Relaxed crystal structures

Er2MgS4 (Fd-3m), relaxed in r2SCAN+rVV10:
{"group": "Fd-3m", "origin": 2, "cell": {"a": 11.004}, "sites": [["Er", "16c", 0, 0, 0], ["Mg", "8b", 0.375, 0.375, 0.375], ["S", "32e", 0.2451, 0.2451, 0.2451]]}

Er2MgTe4 (Fd-3m), relaxed in r2SCAN+rVV10:
{"group": "Fd-3m", "origin": 2, "cell": {"a": 12.388}, "sites": [["Er", "16c", 0, 0, 0], ["Mg", "8b", 0.375, 0.375, 0.375], ["Te", "32e", 0.2453, 0.2453, 0.2453]]}

CaSc2Se4 (Fd-3m), relaxed in r2SCAN+rVV10:
{"group": "Fd-3m", "origin": 2, "cell": {"a": 11.491}, "sites": [["Sc", "16c", 0, 0, 0], ["Ca", "8b", 0.375, 0.375, 0.375], ["Se", "32e", 0.2363, 0.2363, 0.2363]]}
